Relaxed surfaces of Zr2CoSi2 (C2/m)

Miller indices refer to the conventional cell with roughly a = 9.9 Å, b = 3.9 Å, c = 9.5 Å, beta = 118.5°. A slab's termination, or an adsorbate's site, needn't be the most stable one. Unless it was free, the lattice is the bulk crystal's, which may come from another functional.

A (001) slab (8 Co, 16 Si and 16 Zr atoms), relaxed in RPBE with the first 20 atoms held:
40
Lattice="3.9179 0 0 0 9.9842 0 0 0 30.0378" pbc="T T F"
Zr 1.959 1.451 6.344
Zr 0 6.443 6.344
Si 1.959 4.396 6.822
Si 0 9.388 6.822
Co 0 3.289 6.912
Co 1.959 8.282 6.912
Si 0 1.543 8.324
Si 1.959 6.535 8.324
Co 1.959 2.649 8.752
Co 0 7.641 8.752
Zr 0 4.656 9.149
Zr 1.959 9.648 9.149
Si 1.959 3.86 10.866
Si 0 8.852 10.866
Zr 0 1.762 11.043
Zr 1.959 6.754 11.043
Zr 0 4.58 12.749
Zr 1.959 9.572 12.749
Si 1.959 2.481 12.925
Si 0 7.474 12.925
Zr 0 1.672 14.616
Zr 1.959 6.664 14.616
Co 1.959 3.692 15.026
Co 0 8.685 15.026
Si 0 4.778 15.481
Si 1.959 9.77 15.481
Si 1.959 2.011 16.667
Si 0 7.003 16.667
Co 0 3.099 17.104
Co 1.959 8.092 17.104
Zr 0 0.125 17.547
Zr 1.959 5.117 17.547
Si 0 4.295 19.232
Si 1.959 9.288 19.232
Zr 1.959 2.2 19.412
Zr 0 7.192 19.412
Zr 0 0.026 21.017
Zr 1.959 5.018 21.017
Si 0 2.991 21.291
Si 1.959 7.983 21.291

A (001) slab (8 Co, 16 Si and 16 Zr atoms), relaxed in RPBE with the first 20 atoms held:
40
Lattice="3.9179 0 0 0 9.9842 0 0 0 30.0378" pbc="T T F"
Si 0 2.999 6.239
Si 1.959 7.991 6.239
Zr 0 0.031 6.513
Zr 1.959 5.023 6.513
Zr 1.959 2.203 8.122
Zr 0 7.195 8.122
Si 0 4.302 8.3
Si 1.959 9.294 8.3
Zr 0 0.127 9.996
Zr 1.959 5.119 9.996
Co 0 3.09 10.401
Co 1.959 8.082 10.401
Si 1.959 2.017 10.877
Si 0 7.009 10.877
Si 0 4.775 12.044
Si 1.959 9.767 12.044
Co 1.959 3.702 12.52
Co 0 8.694 12.52
Zr 0 1.673 12.925
Zr 1.959 6.665 12.925
Si 1.959 2.483 14.611
Si 0 7.475 14.611
Zr 0 4.586 14.789
Zr 1.959 9.579 14.789
Zr 0 1.755 16.487
Zr 1.959 6.747 16.487
Si 1.959 3.851 16.673
Si 0 8.843 16.673
Zr 0 4.654 18.387
Zr 1.959 9.646 18.387
Co 1.959 2.647 18.783
Co 0 7.639 18.783
Si 0 1.542 19.21
Si 1.959 6.534 19.21
Co 0 3.288 20.625
Co 1.959 8.28 20.625
Si 1.959 4.393 20.714
Si 0 9.385 20.714
Zr 1.959 1.446 21.191
Zr 0 6.438 21.191

A (001) slab with H added as an adsorbate (16 Co, 1 H, 32 Si and 32 Zr atoms), relaxed in RPBE with the first 40 atoms held:
81
Lattice="7.8358 0 0 0 9.9842 0 0 0 30.0378" pbc="T T F"
Si 0 2.999 6.239
Si 3.918 2.999 6.239
Si 1.959 7.991 6.239
Si 5.877 7.991 6.239
Zr 0 0.031 6.513
Zr 3.918 0.031 6.513
Zr 1.959 5.023 6.513
Zr 5.877 5.023 6.513
Zr 1.959 2.203 8.122
Zr 5.877 2.203 8.122
Zr 0 7.195 8.122
Zr 3.918 7.195 8.122
Si 0 4.302 8.3
Si 3.918 4.302 8.3
Si 1.959 9.294 8.3
Si 5.877 9.294 8.3
Zr 0 0.127 9.996
Zr 3.918 0.127 9.996
Zr 1.959 5.119 9.996
Zr 5.877 5.119 9.996
Co 0 3.09 10.401
Co 3.918 3.09 10.401
Co 1.959 8.082 10.401
Co 5.877 8.082 10.401
Si 1.959 2.017 10.877
Si 5.877 2.017 10.877
Si 0 7.009 10.877
Si 3.918 7.009 10.877
Si 0 4.775 12.044
Si 3.918 4.775 12.044
Si 1.959 9.767 12.044
Si 5.877 9.767 12.044
Co 1.959 3.702 12.52
Co 5.877 3.702 12.52
Co 0 8.694 12.52
Co 3.918 8.694 12.52
Zr 0 1.673 12.925
Zr 3.918 1.673 12.925
Zr 1.959 6.665 12.925
Zr 5.877 6.665 12.925
Si 1.962 2.483 14.613
Si 5.874 2.484 14.613
Si 0 7.473 14.611
Si 3.918 7.476 14.609
Zr 0 4.583 14.785
Zr 3.918 4.584 14.791
Zr 1.957 9.581 14.788
Zr 5.879 9.581 14.788
Zr 0 1.747 16.469
Zr 3.918 1.756 16.498
Zr 1.956 6.743 16.481
Zr 5.88 6.743 16.481
Si 1.955 3.849 16.679
Si 5.88 3.849 16.679
Si 0 8.835 16.669
Si 3.918 8.836 16.667
Zr 0 4.646 18.406
Zr 3.918 4.651 18.385
Zr 1.964 9.637 18.381
Zr 5.872 9.637 18.381
Co 1.958 2.646 18.814
Co 5.878 2.646 18.814
Co 0 7.648 18.784
Co 3.918 7.621 18.771
Si 0 1.531 19.162
Si 3.918 1.527 19.241
Si 1.954 6.52 19.195
Si 5.882 6.52 19.195
Co 3.918 3.284 20.643
Co 1.959 8.26 20.618
Co 5.877 8.26 20.618
Co 0 3.218 20.687
Si 1.951 4.392 20.668
Si 5.885 4.392 20.668
Si 0 9.357 20.682
Si 3.918 9.361 20.688
Zr 1.906 1.414 21.213
Zr 5.93 1.414 21.213
Zr 3.918 6.425 21.177
Zr 0 6.455 21.197
H 0 2.268 22.052

A (001) slab with H added as an adsorbate (16 Co, 1 H, 32 Si and 32 Zr atoms), relaxed in RPBE with the first 40 atoms held:
81
Lattice="7.8358 0 0 0 9.9842 0 0 0 30.0378" pbc="T T F"
Zr 1.959 1.451 6.344
Zr 5.877 1.451 6.344
Zr 0 6.443 6.344
Zr 3.918 6.443 6.344
Si 1.959 4.396 6.822
Si 5.877 4.396 6.822
Si 0 9.388 6.822
Si 3.918 9.388 6.822
Co 0 3.289 6.912
Co 3.918 3.289 6.912
Co 1.959 8.282 6.912
Co 5.877 8.282 6.912
Si 0 1.543 8.324
Si 3.918 1.543 8.324
Si 1.959 6.535 8.324
Si 5.877 6.535 8.324
Co 1.959 2.649 8.752
Co 5.877 2.649 8.752
Co 0 7.641 8.752
Co 3.918 7.641 8.752
Zr 0 4.656 9.149
Zr 3.918 4.656 9.149
Zr 1.959 9.648 9.149
Zr 5.877 9.648 9.149
Si 1.959 3.86 10.866
Si 5.877 3.86 10.866
Si 0 8.852 10.866
Si 3.918 8.852 10.866
Zr 0 1.762 11.043
Zr 3.918 1.762 11.043
Zr 1.959 6.754 11.043
Zr 5.877 6.754 11.043
Zr 0 4.58 12.749
Zr 3.918 4.58 12.749
Zr 1.959 9.572 12.749
Zr 5.877 9.572 12.749
Si 1.959 2.481 12.925
Si 5.877 2.481 12.925
Si 0 7.474 12.925
Si 3.918 7.474 12.925
Zr 0 1.665 14.609
Zr 3.918 1.671 14.613
Zr 1.958 6.669 14.62
Zr 5.878 6.669 14.62
Co 1.956 3.699 15.032
Co 5.88 3.699 15.032
Co 0 8.691 15.025
Co 3.918 8.68 15.026
Si 0 4.791 15.487
Si 3.918 4.783 15.486
Si 1.962 9.767 15.481
Si 5.874 9.767 15.481
Si 1.965 2.007 16.658
Si 5.871 2.007 16.658
Si 0 7.013 16.676
Si 3.918 7.003 16.677
Co 0 3.088 17.074
Co 3.918 3.107 17.107
Co 1.962 8.092 17.112
Co 5.873 8.092 17.112
Zr 0 0.129 17.544
Zr 3.918 0.124 17.547
Zr 1.967 5.127 17.565
Zr 5.869 5.127 17.565
Si 0 4.181 19.157
Si 1.958 9.287 19.226
Si 5.878 9.287 19.226
Si 3.918 4.3 19.252
Zr 1.991 2.187 19.401
Zr 5.845 2.187 19.401
Zr 3.918 7.195 19.43
Zr 0 7.163 19.463
Zr 0 0.054 21.002
Zr 3.918 0.054 21.016
Zr 1.91 5.029 20.996
Zr 5.926 5.029 20.996
H 0 5.979 21.162
Si 0 2.945 21.266
Si 3.918 3.003 21.305
Si 1.969 8.046 21.308
Si 5.866 8.046 21.308
